Relaxed structures from a DFT study of these cases:
- an O dangling bond (backed by two Al) with F in place of the O near the interface of amorphous Al2O3 on monolayer MoS2
- an O dangling bond (backed by two Al) near the interface of amorphous Al2O3 on monolayer MoS2

They can include metastable forms and reference structures, such as a clean host or a free molecule. Learned potentials proposed many of the starting structures, and made any amorphous part.

A periodic cell (Al60H7Mo16O94S32, net moment 1 μB), relaxed in HSE06+D3(BJ):
209
Lattice="12.6898 0 0 0 10.9897 0 0 0 19.6064" pbc="T T T"
S 0.407 1.702 1.631
S 3.606 1.687 1.573
S 6.769 1.685 1.571
S 9.941 1.685 1.577
S 2.008 4.431 1.595
S 5.183 4.428 1.574
S 8.353 4.431 1.569
S 11.537 4.434 1.568
S 0.432 7.179 1.556
S 3.611 7.17 1.569
S 6.769 7.177 1.578
S 9.933 7.188 1.568
S 2.031 9.92 1.586
S 5.194 9.921 1.571
S 8.353 9.925 1.573
S 11.502 9.927 1.584
Mo 2.02 0.776 3.111
Mo 5.186 0.764 3.11
Mo 8.352 0.767 3.11
Mo 11.52 0.763 3.125
Mo 0.422 3.536 3.141
Mo 3.601 3.514 3.119
Mo 6.77 3.515 3.113
Mo 9.946 3.527 3.107
Mo 2.017 6.269 3.107
Mo 5.186 6.254 3.116
Mo 8.357 6.26 3.108
Mo 11.532 6.271 3.093
Mo 0.412 9.005 3.098
Mo 3.618 8.997 3.11
Mo 6.774 9.012 3.116
Mo 9.935 9.014 3.121
S 3.605 1.677 4.643
S 9.936 1.695 4.641
S 11.52 4.467 4.637
S 0.425 7.182 4.638
S 9.948 7.177 4.64
S 2.007 9.909 4.605
S 0.425 1.687 4.659
S 6.769 1.683 4.651
S 2.02 4.45 4.661
S 5.186 4.424 4.656
S 8.359 4.43 4.65
S 3.602 7.172 4.654
S 6.774 7.176 4.651
S 5.189 9.926 4.654
S 8.354 9.931 4.659
S 11.53 9.92 4.654
H 1.947 10.638 6.601
H 8.319 6.984 6.779
H 9.007 1.966 7.052
H 3.198 2.324 7.335
O 11.391 3.504 7.332
O 2.234 2.629 7.378
O 2.242 10.9 7.481
O 11.653 6.563 7.698
O 8.506 6.89 7.72
O 10.548 9.129 7.677
O 12.326 0.642 7.849
O 4.707 2.047 7.794
O 9.421 1.651 7.856
O 0.735 8.888 7.879
O 6.621 4.57 8.016
O 3.841 4.792 8.12
Al 12.012 4.876 8.13
O 1.073 5.34 8.076
Al 1.317 1.318 8.249
Al 11.211 2.022 8.152
Al 10.232 7.531 8.187
Al 11.986 9.868 8.238
Al 0.758 7.137 8.313
O 2.713 7.577 8.332
Al 5.237 3.612 8.416
O 4.525 9.909 8.429
Al 2.193 4.052 8.491
Al 2.488 9.376 8.486
Al 7.103 6.083 8.611
O 5.595 7.141 8.587
Al 5.144 0.621 8.706
Al 3.939 6.417 8.779
O 6.813 1.096 9.138
O 0.507 2.776 9.229
Al 8.535 1.42 9.399
Al 5.489 8.736 9.361
O 2.342 1.103 9.681
O 10.854 1.935 9.91
O 11.579 4.813 9.858
O 10.104 7.184 9.887
O 0.221 7.308 10.016
O 12.011 9.91 10.024
O 9.349 0.05 10.15
O 5.258 3.398 10.207
O 2.642 3.764 10.171
O 6.848 9.378 10.216
O 7.585 6.202 10.311
O 2.136 9.652 10.252
O 4.847 0.543 10.513
O 3.691 6.169 10.536
O 8.029 2.59 10.633
Al 1.629 2.399 10.666
Al 11.806 3.249 10.667
Al 11.524 6.379 10.747
Al 11.204 0.305 10.803
Al 6.215 1.935 10.861
O 4.62 8.583 10.88
Al 0.556 8.843 10.917
Al 3.111 0.141 10.955
Al 8.203 10.111 11.048
Al 4.004 4.463 11.118
Al 8.936 7.128 11.294
O 0.115 0.975 11.387
Al 3.394 7.574 11.631
Al 5.609 9.99 11.708
O 0.512 3.267 11.841
Al 6.848 5.623 11.792
O 9.146 8.831 11.77
O 7.056 0.205 11.964
O 10.58 3.522 12.018
O 2.609 1.676 12.148
Al 8.863 3.129 12.055
O 10.236 6.218 12.1
O 1.731 7.934 12.143
O 5.33 4.982 12.293
O 12.561 5.704 12.258
O 12.025 8.427 12.336
O 3.892 10.352 12.418
O 10.63 10.843 12.483
O 5.892 2.301 12.617
O 2.878 4.398 12.65
O 7.737 4.331 12.665
O 7.76 6.808 12.732
Al 0.749 1.557 12.914
Al 10.488 9.13 12.954
Al 1.01 4.441 13.101
Al 10.969 4.925 13.079
Al 0.43 7.174 13.136
O 6.203 9.062 13.134
O 8.845 1.81 13.191
O 3.996 7.154 13.304
Al 7.106 1.272 13.594
Al 3.211 2.725 13.618
Al 10.331 1.048 13.712
Al 6.11 3.833 13.681
O 1.415 0.045 13.776
Al 3.152 10.852 13.868
Al 3.391 5.615 14.005
O 12.009 1.549 14.089
O 1.485 2.864 14.135
Al 8.167 5.731 14.079
O 1.548 5.897 14.143
Al 4.917 8.424 14.121
O 12.201 4.344 14.308
O 9.679 4.778 14.305
O 9.401 8.811 14.402
O 4.362 3.897 14.47
O 3.745 1.318 14.651
O 12.052 7.134 14.691
Al 7.479 9.174 14.661
O 6.91 2.636 14.799
O 6.614 5.263 14.785
O 6.974 10.929 14.768
O 3.701 9.533 14.919
O 11.737 9.762 14.965
Al 0.295 10.948 15.11
O 9.779 0.431 15.216
Al 12.617 2.827 15.386
O 6.067 8.212 15.407
Al 0.107 5.631 15.659
O 8.563 6.579 15.669
O 3.661 5.875 15.791
Al 10.241 7.037 15.796
Al 9.951 4.312 16.023
Al 12.57 8.388 16
Al 10.075 9.784 15.973
O 10.833 2.791 16.233
Al 4.457 4.35 16.228
O 1.201 9.618 16.166
O 0.535 1.296 16.258
Al 4.099 1.459 16.399
O 11.073 5.602 16.443
O 8.219 9.63 16.409
O 0.722 4.11 16.468
Al 2.929 9.55 16.5
Al 7.063 0.075 16.611
Al 7.053 2.776 16.56
Al 7.148 5.518 16.556
O 1.002 7.011 16.598
Al 9.871 1.378 16.685
O 5.753 1.348 16.838
O 3.393 3.039 16.811
O 8.376 4.142 16.761
O 10.902 8.329 16.757
O 5.947 4.112 17.022
O 8.181 1.461 17.119
Al 2.69 6.649 17.094
Al 5.69 8.111 17.126
O 3.033 0.224 17.187
O 3.718 8.168 17.283
O 10.573 10.955 17.471
Al 2.015 3.849 17.611
O 6.404 6.67 17.623
O 6.263 9.748 17.619
Al 1.397 0.814 17.686
H 11.341 10.818 18.049
O 2.655 5.323 18.187
O 1.574 2.389 18.562
O 0.37 10.822 18.647
H 0.675 10.173 19.277
H 1.056 2.396 19.382

A periodic cell (Al60H7Mo16O94S32, charge -1), relaxed in HSE06+D3(BJ):
209
Lattice="12.6898 0 0 0 10.9897 0 0 0 19.6064" pbc="T T T"
S 3.6 1.681 1.547
S 6.765 1.678 1.545
S 5.178 4.422 1.549
S 8.35 4.426 1.546
S 11.534 4.427 1.549
S 0.428 7.173 1.534
S 3.605 7.166 1.545
S 9.931 7.183 1.547
S 5.188 9.914 1.544
S 8.349 9.919 1.55
S 0.401 1.697 1.614
S 9.938 1.68 1.555
S 2.002 4.423 1.574
S 6.764 7.172 1.552
S 2.028 9.914 1.558
S 11.499 9.922 1.562
Mo 2.016 0.768 3.086
Mo 5.182 0.757 3.083
Mo 8.347 0.762 3.087
Mo 11.515 0.758 3.105
Mo 0.419 3.53 3.124
Mo 3.596 3.508 3.096
Mo 6.765 3.508 3.089
Mo 9.942 3.52 3.087
Mo 5.181 6.249 3.092
Mo 2.014 6.263 3.085
Mo 8.352 6.255 3.085
Mo 11.528 6.265 3.073
Mo 0.411 9.002 3.074
Mo 3.613 8.993 3.088
Mo 6.768 9.006 3.091
Mo 9.932 9.009 3.099
S 0.423 1.678 4.64
S 3.602 1.669 4.618
S 6.763 1.677 4.626
S 9.929 1.688 4.622
S 2.018 4.444 4.641
S 5.182 4.419 4.632
S 8.353 4.424 4.627
S 11.515 4.461 4.619
S 0.422 7.177 4.615
S 3.599 7.166 4.63
S 6.768 7.171 4.627
S 9.943 7.172 4.619
S 2.003 9.903 4.583
S 5.185 9.921 4.63
S 8.348 9.926 4.635
S 11.528 9.914 4.631
H 1.985 10.614 6.584
H 8.346 6.965 6.779
H 9.112 2.038 7.111
H 3.236 2.325 7.322
O 11.386 3.517 7.342
O 2.268 2.624 7.355
O 2.291 10.886 7.458
O 11.662 6.577 7.692
O 8.525 6.887 7.723
O 10.572 9.136 7.663
O 12.369 0.637 7.838
O 4.734 2.035 7.784
O 9.494 1.658 7.903
O 0.765 8.889 7.86
O 6.632 4.567 8.025
O 3.853 4.782 8.123
Al 12.018 4.892 8.125
O 1.083 5.338 8.06
Al 1.364 1.302 8.222
Al 11.307 2.046 8.213
Al 10.247 7.547 8.196
Al 12.014 9.87 8.226
Al 0.782 7.14 8.302
O 2.736 7.568 8.32
Al 5.25 3.6 8.423
O 4.559 9.893 8.435
Al 2.197 4.041 8.482
Al 2.527 9.37 8.481
Al 7.121 6.079 8.62
O 5.614 7.137 8.596
Al 5.165 0.611 8.708
Al 3.959 6.408 8.782
O 6.837 1.067 9.129
O 0.51 2.759 9.178
Al 8.55 1.397 9.408
Al 5.525 8.73 9.385
O 2.37 1.105 9.662
O 11.581 4.843 9.853
O 10.113 7.222 9.898
O 10.915 1.93 9.967
O 0.248 7.314 9.998
O 12.039 9.906 10.007
O 9.374 0.045 10.178
O 5.254 3.367 10.207
O 2.622 3.75 10.164
O 6.892 9.349 10.242
O 2.165 9.658 10.235
O 7.607 6.197 10.314
O 4.862 0.537 10.51
O 3.704 6.154 10.532
O 8.033 2.573 10.634
Al 1.602 2.369 10.653
Al 11.77 3.308 10.703
Al 11.254 0.289 10.825
Al 11.542 6.418 10.759
Al 6.221 1.908 10.882
O 4.646 8.569 10.896
Al 0.596 8.845 10.904
Al 3.125 0.153 10.963
Al 3.996 4.438 11.115
Al 8.231 10.108 11.091
Al 8.942 7.152 11.32
O 0.201 0.917 11.389
Al 3.436 7.547 11.649
O 0.491 3.251 11.826
Al 6.85 5.614 11.787
O 9.175 8.843 11.839
Al 5.621 9.968 11.753
O 7.057 0.194 11.98
O 10.549 3.564 12.021
O 2.618 1.68 12.138
Al 8.844 3.122 12.069
O 10.257 6.255 12.103
O 1.774 7.93 12.124
O 12.576 5.704 12.234
O 5.329 4.969 12.272
O 12.071 8.416 12.297
O 3.9 10.361 12.423
O 10.678 10.823 12.497
O 5.891 2.283 12.632
O 2.882 4.379 12.637
O 7.717 4.32 12.662
O 7.755 6.8 12.728
Al 0.773 1.542 12.924
Al 10.57 9.104 13.009
Al 1.008 4.432 13.09
Al 10.95 4.959 13.09
Al 0.479 7.165 13.121
O 8.85 1.788 13.181
O 6.197 9.047 13.173
O 4.018 7.127 13.32
Al 7.104 1.258 13.639
Al 3.214 2.71 13.619
Al 10.348 1.046 13.702
Al 6.109 3.826 13.683
O 1.438 0.045 13.801
Al 3.174 10.827 13.896
Al 3.39 5.592 14.012
O 12.011 1.58 14.059
O 1.483 2.869 14.124
Al 8.122 5.748 14.104
O 1.566 5.884 14.113
Al 4.933 8.388 14.171
O 12.188 4.362 14.288
O 9.64 4.803 14.287
O 4.358 3.885 14.465
O 9.539 8.627 14.458
O 12.124 7.171 14.644
O 3.746 1.308 14.663
O 6.937 2.654 14.799
O 6.571 5.268 14.784
Al 7.472 9.178 14.795
O 6.94 10.924 14.809
O 3.688 9.497 14.936
O 11.764 9.771 14.931
Al 0.319 10.942 15.131
O 9.804 0.434 15.197
Al 12.572 2.843 15.373
O 6.079 8.164 15.447
Al 0.06 5.66 15.649
O 8.501 6.571 15.7
Al 10.149 7.168 15.729
O 3.621 5.841 15.802
Al 9.905 4.375 16.018
Al 12.579 8.39 15.983
Al 10.062 9.811 16.016
O 10.786 2.833 16.203
Al 4.444 4.336 16.227
O 1.203 9.642 16.236
O 0.503 1.315 16.252
Al 4.097 1.458 16.423
O 11.018 5.694 16.363
O 8.29 9.636 16.395
O 0.668 4.125 16.456
Al 7.034 2.773 16.573
Al 7.102 5.556 16.586
O 0.972 7.002 16.599
Al 2.976 9.554 16.556
Al 9.824 1.405 16.657
Al 6.974 10.983 16.715
O 5.748 1.438 16.844
O 3.359 3.042 16.803
O 8.347 4.162 16.78
O 10.935 8.361 16.764
O 5.929 4.141 17.034
O 8.153 1.445 17.138
Al 2.652 6.632 17.103
O 3.006 0.25 17.197
Al 5.677 8.201 17.193
O 3.635 8.121 17.318
O 10.58 0.03 17.474
O 5.861 9.87 17.544
Al 1.971 3.848 17.586
Al 1.37 0.809 17.672
O 6.377 6.719 17.667
H 11.355 10.924 18.047
O 2.585 5.312 18.208
O 1.522 2.392 18.542
O 0.374 10.877 18.736
H 0.525 9.949 18.897
H 1.01 2.406 19.363

A periodic cell (Al60H7Mo16O94S32, charge +1), relaxed in HSE06+D3(BJ):
209
Lattice="12.6898 0 0 0 10.9897 0 0 0 19.6064" pbc="T T T"
S 3.716 1.666 1.598
S 6.882 1.664 1.6
S 10.053 1.663 1.603
S 2.122 4.409 1.617
S 5.296 4.406 1.601
S 8.466 4.41 1.596
S 11.648 4.414 1.591
S 3.722 7.148 1.593
S 0.543 7.16 1.582
S 6.881 7.154 1.604
S 10.044 7.166 1.595
S 2.135 9.902 1.604
S 5.306 9.901 1.595
S 8.465 9.903 1.601
S 11.611 9.902 1.615
S 0.519 1.677 1.658
Mo 5.297 0.744 3.136
Mo 8.465 0.745 3.137
Mo 11.631 0.74 3.15
Mo 2.132 0.753 3.137
Mo 3.713 3.493 3.144
Mo 6.883 3.494 3.141
Mo 10.06 3.506 3.133
Mo 2.128 6.249 3.13
Mo 5.296 6.233 3.142
Mo 8.47 6.237 3.135
Mo 11.644 6.25 3.118
Mo 0.525 8.984 3.126
Mo 3.727 8.976 3.13
Mo 6.885 8.99 3.141
Mo 10.045 8.99 3.149
Mo 0.534 3.516 3.162
S 2.122 9.886 4.632
S 0.535 1.665 4.682
S 3.714 1.657 4.67
S 6.881 1.662 4.678
S 10.053 1.673 4.664
S 2.13 4.43 4.682
S 5.297 4.403 4.682
S 8.473 4.408 4.678
S 11.635 4.447 4.66
S 0.537 7.159 4.665
S 3.713 7.153 4.676
S 6.885 7.154 4.675
S 10.059 7.154 4.668
S 5.297 9.903 4.676
S 8.464 9.908 4.686
S 11.641 9.896 4.681
H 1.933 10.692 6.61
H 8.282 7.015 6.805
H 8.809 1.693 6.953
O 11.366 3.49 7.308
H 3.158 2.31 7.353
O 2.2 2.632 7.394
O 2.163 10.922 7.518
O 11.617 6.519 7.745
O 8.483 6.904 7.742
O 10.509 9.112 7.718
O 12.245 0.649 7.842
O 9.298 1.591 7.769
O 4.685 2.077 7.81
O 0.674 8.879 7.906
Al 11.061 1.992 8.04
O 6.631 4.589 8.032
O 3.857 4.837 8.062
O 1.047 5.336 8.076
Al 11.993 4.816 8.178
Al 10.206 7.508 8.21
Al 1.226 1.351 8.27
Al 0.692 7.121 8.319
O 2.678 7.594 8.33
Al 11.938 9.878 8.255
Al 5.239 3.642 8.405
Al 2.232 4.103 8.421
O 4.514 9.95 8.397
Al 2.409 9.38 8.482
Al 7.087 6.105 8.631
O 5.581 7.166 8.571
Al 5.146 0.644 8.694
Al 3.928 6.452 8.75
O 6.802 1.141 9.163
O 0.463 2.773 9.262
Al 5.449 8.764 9.322
Al 8.557 1.465 9.408
O 2.246 1.119 9.713
O 10.653 1.946 9.788
O 11.549 4.723 9.902
O 10.079 7.161 9.915
O 0.164 7.288 10.032
O 9.281 0.02 10.15
O 2.677 3.832 10.107
O 11.976 9.951 10.056
O 5.256 3.453 10.208
O 6.79 9.404 10.208
O 7.542 6.242 10.346
O 2.078 9.656 10.256
O 4.807 0.567 10.501
O 3.682 6.202 10.513
Al 1.679 2.52 10.634
O 8.009 2.614 10.652
Al 11.801 3.069 10.669
Al 11.484 6.3 10.744
Al 11.036 0.301 10.775
Al 6.206 1.982 10.837
O 4.554 8.625 10.833
Al 3.068 0.15 10.928
Al 0.482 8.829 10.917
Al 4.012 4.514 11.108
Al 8.14 10.103 11.056
Al 8.918 7.115 11.31
O 12.458 1.213 11.39
Al 3.323 7.614 11.575
Al 5.549 10.035 11.643
O 0.557 3.324 11.83
Al 6.819 5.666 11.831
O 9.081 8.822 11.805
O 7.017 0.218 11.965
O 2.558 1.698 12.121
Al 8.847 3.151 12.065
O 10.585 3.442 12.055
O 10.18 6.15 12.11
O 1.664 7.947 12.137
O 5.305 5.021 12.327
O 12.52 5.709 12.283
O 11.95 8.434 12.365
O 3.846 10.363 12.395
O 10.528 10.846 12.497
O 5.864 2.329 12.604
O 2.87 4.415 12.634
O 7.721 4.358 12.676
O 7.742 6.837 12.789
Al 0.67 1.635 12.861
Al 10.418 9.152 12.972
Al 0.999 4.471 13.105
Al 10.956 4.875 13.081
Al 0.373 7.186 13.136
O 6.135 9.086 13.073
O 8.795 1.835 13.211
O 3.927 7.181 13.247
Al 7.071 1.285 13.554
Al 3.178 2.749 13.6
O 1.348 0.075 13.67
Al 10.29 1.085 13.704
Al 6.084 3.842 13.688
Al 3.084 10.887 13.82
Al 3.388 5.634 13.978
Al 4.819 8.462 14.04
O 11.976 1.552 14.113
O 1.458 2.879 14.131
Al 8.183 5.707 14.084
O 1.533 5.907 14.153
O 12.191 4.343 14.331
O 9.676 4.729 14.327
O 4.335 3.91 14.475
O 9.282 8.941 14.481
Al 7.362 9.142 14.519
O 3.695 1.331 14.627
O 12.025 7.126 14.72
O 6.989 10.915 14.729
O 6.857 2.613 14.807
O 6.629 5.249 14.801
O 3.656 9.576 14.88
O 11.748 9.761 14.895
Al 0.286 10.982 15.049
O 9.743 0.436 15.226
O 5.981 8.185 15.308
Al 12.621 2.83 15.396
Al 0.118 5.62 15.662
O 8.593 6.57 15.677
O 3.683 5.921 15.761
Al 10.264 6.997 15.879
Al 10.23 9.824 15.882
Al 9.954 4.295 16.045
Al 12.599 8.376 15.983
O 1.192 9.626 16.086
O 0.536 1.288 16.243
Al 4.424 4.374 16.237
O 10.828 2.777 16.27
Al 4.04 1.475 16.373
Al 7.003 0.189 16.502
O 0.722 4.11 16.483
O 11.086 5.574 16.494
Al 2.906 9.572 16.467
Al 7.034 2.815 16.556
Al 7.148 5.507 16.553
O 1.014 7.021 16.598
O 7.83 9.484 16.594
Al 9.852 1.381 16.698
O 10.913 8.363 16.736
O 5.693 1.337 16.827
O 3.369 3.049 16.803
O 8.367 4.131 16.772
O 5.921 4.12 17.023
Al 5.652 8.05 17.022
O 8.146 1.462 17.09
Al 2.705 6.663 17.073
O 3.005 0.229 17.174
O 3.741 8.204 17.244
O 6.582 9.624 17.419
O 10.548 10.918 17.429
Al 2.008 3.851 17.633
O 6.398 6.669 17.591
Al 1.369 0.815 17.692
H 11.286 10.762 18.047
O 2.706 5.324 18.145
O 1.557 2.384 18.566
O 0.346 10.762 18.586
H 1.099 2.383 19.424
H 0.61 10.257 19.353

A periodic cell (Al60FH7Mo16O93S32), relaxed in r2SCAN+rVV10:
209
Lattice="12.6898 0 0 0 10.9897 0 0 0 19.6064" pbc="T T T"
S 3.644 1.622 1.531
S 6.811 1.621 1.534
S 9.98 1.62 1.539
S 5.224 4.363 1.533
S 8.394 4.367 1.531
S 11.577 4.367 1.527
S 0.471 7.115 1.51
S 3.653 7.105 1.523
S 6.811 7.113 1.539
S 9.972 7.124 1.528
S 2.071 9.856 1.537
S 5.236 9.857 1.529
S 8.393 9.862 1.536
S 11.537 9.863 1.546
S 0.441 1.634 1.605
S 2.048 4.363 1.556
Mo 2.061 0.708 3.09
Mo 5.226 0.701 3.089
Mo 8.392 0.703 3.094
Mo 11.556 0.697 3.11
Mo 3.641 3.449 3.099
Mo 0.463 3.472 3.124
Mo 6.811 3.451 3.095
Mo 9.986 3.462 3.089
Mo 2.058 6.205 3.081
Mo 5.226 6.19 3.094
Mo 8.398 6.196 3.09
Mo 11.572 6.208 3.07
Mo 0.453 8.941 3.072
Mo 3.658 8.932 3.085
Mo 6.814 8.947 3.097
Mo 9.975 8.949 3.103
S 3.643 1.611 4.644
S 9.977 1.631 4.647
S 11.561 4.405 4.636
S 0.467 7.118 4.634
S 3.642 7.108 4.649
S 9.989 7.113 4.643
S 2.048 9.838 4.601
S 0.466 1.62 4.664
S 6.808 1.619 4.654
S 2.061 4.39 4.66
S 5.226 4.361 4.658
S 8.4 4.366 4.654
S 6.812 7.111 4.652
S 5.226 9.861 4.652
S 8.394 9.865 4.663
S 11.573 9.852 4.656
H 1.949 10.646 6.579
H 8.311 6.994 6.771
H 9.025 2.041 7.081
H 3.2 2.336 7.308
O 11.358 3.528 7.334
O 2.228 2.644 7.354
O 2.266 10.917 7.454
O 11.636 6.599 7.689
O 8.503 6.905 7.716
O 10.531 9.162 7.651
O 12.33 0.656 7.829
O 4.7 2.05 7.776
O 9.432 1.664 7.867
O 0.739 8.911 7.853
O 6.632 4.567 8.012
O 3.84 4.799 8.103
Al 11.989 4.909 8.114
O 1.058 5.355 8.052
Al 1.324 1.324 8.225
Al 11.23 2.042 8.172
Al 10.214 7.568 8.185
Al 11.982 9.886 8.213
Al 0.759 7.158 8.291
O 2.716 7.585 8.309
Al 5.235 3.616 8.401
O 4.534 9.902 8.43
Al 2.183 4.068 8.469
Al 2.509 9.388 8.463
Al 7.111 6.085 8.61
O 5.605 7.146 8.581
Al 5.14 0.622 8.692
Al 3.945 6.426 8.761
O 6.809 1.092 9.125
O 0.485 2.778 9.208
Al 8.527 1.418 9.398
Al 5.519 8.739 9.368
O 2.35 1.117 9.663
O 10.864 1.946 9.937
O 11.561 4.854 9.851
O 10.094 7.245 9.895
O 0.233 7.329 10.001
O 12.005 9.915 10.001
O 9.353 0.057 10.16
O 5.242 3.402 10.198
O 2.614 3.777 10.159
O 6.884 9.363 10.237
O 2.153 9.662 10.233
O 7.59 6.21 10.315
O 4.847 0.55 10.507
O 3.692 6.176 10.522
O 8.01 2.592 10.636
Al 1.606 2.397 10.651
Al 11.773 3.3 10.672
Al 11.521 6.427 10.75
Al 11.21 0.304 10.811
Al 6.193 1.938 10.862
O 4.644 8.582 10.89
Al 0.567 8.868 10.904
Al 3.112 0.154 10.954
Al 3.983 4.466 11.111
Al 8.226 10.118 11.085
Al 8.927 7.168 11.316
O 0.152 0.927 11.39
Al 3.411 7.573 11.633
Al 5.62 9.973 11.74
O 0.484 3.259 11.839
Al 6.829 5.632 11.789
O 9.161 8.855 11.85
O 7.05 0.204 11.987
O 10.552 3.556 12.028
O 2.606 1.685 12.145
Al 8.836 3.146 12.06
O 10.23 6.25 12.102
O 1.752 7.952 12.14
O 5.31 4.984 12.293
O 12.562 5.723 12.252
O 12.043 8.442 12.319
O 3.897 10.357 12.429
O 10.63 10.859 12.501
O 5.862 2.301 12.629
O 2.865 4.404 12.644
O 7.705 4.338 12.685
O 7.732 6.82 12.744
Al 0.746 1.556 12.915
Al 10.544 9.145 13.033
Al 0.997 4.452 13.095
Al 10.943 4.962 13.094
Al 0.452 7.192 13.136
O 8.818 1.829 13.204
O 6.205 9.05 13.177
O 4.002 7.151 13.316
Al 7.082 1.27 13.613
Al 3.205 2.724 13.623
Al 10.315 1.076 13.716
Al 6.082 3.838 13.694
O 1.41 0.053 13.799
Al 3.147 10.845 13.884
Al 3.381 5.617 14.019
O 11.998 1.572 14.089
O 1.474 2.875 14.141
Al 8.11 5.752 14.106
O 1.549 5.903 14.15
Al 4.908 8.42 14.153
O 12.18 4.368 14.311
O 9.641 4.827 14.318
O 4.335 3.906 14.488
O 9.446 8.693 14.474
O 3.746 1.315 14.669
O 12.076 7.168 14.673
O 6.876 2.636 14.826
O 6.559 5.273 14.813
Al 7.495 9.153 14.752
O 6.964 10.921 14.792
O 3.668 9.519 14.944
O 11.705 9.771 14.914
Al 0.257 10.967 15.11
O 9.775 0.456 15.226
Al 12.598 2.851 15.389
O 6.029 8.246 15.481
Al 0.063 5.661 15.668
O 8.471 6.6 15.718
O 3.647 5.89 15.818
Al 10.142 7.139 15.766
Al 9.92 4.365 16.041
Al 12.538 8.398 15.998
Al 10.027 9.82 16.034
O 10.814 2.84 16.236
O 1.149 9.643 16.201
O 0.5 1.312 16.268
Al 4.428 4.353 16.255
Al 4.094 1.447 16.426
O 11.018 5.687 16.414
O 0.69 4.136 16.481
Al 2.883 9.552 16.521
O 8.235 9.65 16.455
Al 7.091 0.064 16.621
Al 7.037 2.781 16.591
Al 7.105 5.537 16.596
O 0.968 7.024 16.622
Al 9.87 1.418 16.694
O 3.37 3.029 16.829
O 8.347 4.159 16.785
O 10.893 8.369 16.776
O 5.755 1.31 16.878
O 8.177 1.471 17.145
O 5.917 4.11 17.058
Al 2.642 6.638 17.116
O 3.006 0.223 17.205
Al 5.561 8.084 17.165
O 3.652 8.161 17.32
O 10.581 0.012 17.489
Al 1.981 3.841 17.625
F 5.909 9.765 17.617
Al 1.365 0.808 17.692
O 6.336 6.682 17.681
H 11.35 10.858 18.073
O 2.634 5.311 18.21
O 1.532 2.383 18.566
O 0.348 10.836 18.693
H 0.6 10.015 19.116
H 1.031 2.385 19.403
